Relaxed surfaces of BAs (P63mc)

Miller indices refer to the conventional cell with roughly a = 3.4 Å, c = 5.6 Å. A slab's termination, or an adsorbate's site, needn't be the most stable one. Unless it was free, the lattice is the bulk crystal's, which may come from another functional.

A (10-10) slab (10 As and 10 B atoms), relaxed in r2SCAN+rVV10:
20
Lattice="3.3591 0 0 0 5.5644 0 0 0 26.4858" pbc="T T F"
As 1.68 2.073 6.876
B 1.68 0.185 7.319
B 0 2.742 7.877
As 0 4.815 7.871
As 0 2.069 9.841
B 0 5.562 9.867
B 1.68 2.76 10.818
As 1.68 4.842 10.817
As 1.68 2.064 12.76
B 1.68 5.549 12.758
B 0 2.767 13.727
As 0 4.846 13.725
As 0 2.06 15.669
B 0 5.542 15.668
B 1.68 2.78 16.619
As 1.68 4.851 16.645
As 1.68 2.032 18.615
B 1.68 5.525 18.609
B 0 2.967 19.167
As 0 4.855 19.609

A (11-20) slab (14 As and 14 B atoms), relaxed in r2SCAN+rVV10:
28
Lattice="5.5644 0 0 0 5.8181 0 0 0 23.9572" pbc="T T F"
As 4.824 1.895 6.84
As 2.042 3.923 6.84
B 2.921 2.183 7.293
B 0.139 3.635 7.293
As 2.047 0.949 8.608
B 5.549 0.98 8.595
B 2.767 4.839 8.595
As 4.829 4.869 8.608
B 2.77 1.942 10.305
As 4.846 1.937 10.29
As 2.064 3.881 10.29
B 5.552 3.876 10.305
As 2.061 0.964 11.979
B 5.545 0.976 11.979
B 2.762 4.842 11.979
As 4.843 4.854 11.979
B 2.77 1.942 13.652
As 4.846 1.937 13.667
As 2.064 3.881 13.667
B 5.552 3.876 13.652
As 2.047 0.949 15.349
As 4.829 4.869 15.349
B 5.549 0.98 15.363
B 2.767 4.839 15.363
B 2.921 2.183 16.664
B 0.139 3.635 16.664
As 4.824 1.895 17.117
As 2.042 3.923 17.117

A (21-30) slab (20 As and 20 B atoms), relaxed in r2SCAN+rVV10:
40
Lattice="5.5644 0 0 0 8.8873 0 0 0 24.1421" pbc="T T F"
As 2.046 7.002 6.825
As 4.821 5.012 7.215
B 0.149 6.8 7.328
B 2.917 5.382 7.608
As 2.061 1.288 7.971
B 0.166 1.142 8.4
B 2.743 8.256 8.367
As 4.806 8.257 8.363
As 2.047 4.42 9.136
B 5.549 4.449 9.111
B 2.762 2.524 9.484
As 4.831 2.558 9.49
As 2.062 7.615 10.221
B 5.554 7.605 10.25
B 2.764 5.717 10.615
As 4.841 5.702 10.601
As 2.062 1.902 11.331
B 5.551 1.909 11.344
As 4.838 0.005 11.696
B 2.758 8.881 11.697
As 2.056 5.073 12.446
B 5.54 5.084 12.445
B 2.769 3.169 12.798
As 4.845 3.177 12.811
B 5.546 8.249 13.527
As 2.059 8.263 13.541
B 2.772 6.36 13.892
As 4.844 6.35 13.921
As 2.049 2.52 14.652
B 5.544 2.554 14.658
B 2.767 0.629 15.032
As 4.829 0.658 15.007
B 2.949 3.937 15.742
As 2.024 5.709 15.779
B 5.525 5.71 15.775
As 4.843 3.791 16.171
B 0.134 8.583 16.534
B 2.931 7.166 16.815
As 2.039 0.066 16.927
As 4.828 6.963 17.317

A (10-13) slab (28 As and 28 B atoms), relaxed in r2SCAN+rVV10 with the first 24 atoms held:
56
Lattice="6.7181 0 0 1.6795 10.3501 0 0 0 23.7156" pbc="T T F"
B 1.68 5.305 10.068
B 5.039 5.305 10.068
As 3.359 8.877 10.259
As 6.718 8.877 10.259
B 1.68 10.071 10.329
B 5.039 10.071 10.329
As 1.68 3.293 10.52
As 5.039 3.293 10.52
B 3.359 2.852 11.632
B 6.718 2.852 11.632
As 1.68 6.424 11.823
As 5.039 6.424 11.823
B 3.359 7.618 11.892
B 6.718 7.618 11.892
As 3.359 0.84 12.084
As 6.718 0.84 12.084
B 1.68 0.399 13.196
B 5.039 0.399 13.196
As 3.359 3.971 13.387
As 6.718 3.971 13.387
B 1.68 5.165 13.456
B 5.039 5.165 13.456
As 3.359 8.737 13.648
As 6.718 8.737 13.648
As 1.681 3.356 6.919
As 5.036 3.352 6.938
As 1.68 8.048 7.192
As 5.039 8.048 7.193
B 3.36 4.322 7.544
B 6.717 4.313 7.535
B 5.861 9.829 7.452
B 7.574 9.828 7.451
B 3.359 7.835 8.418
B 6.718 7.778 8.438
As 3.414 0.959 8.658
As 6.663 0.958 8.658
B 1.679 2.107 8.66
B 5.039 2.211 8.779
As 3.36 5.778 8.953
As 6.718 5.752 8.968
B 1.679 8.281 14.803
B 5.039 8.345 14.77
As 5.038 1.557 14.932
As 1.679 1.616 15.008
B 3.388 2.77 15.054
B 6.688 2.77 15.054
As 5.039 6.358 15.22
As 1.68 6.233 15.279
B 3.42 5.512 16.045
B 6.658 5.513 16.044
B 1.679 0.036 16.213
B 5.039 0.022 16.202
As 1.682 9.349 16.681
As 5.037 9.351 16.688
As 3.741 3.772 16.916
As 6.335 3.772 16.916
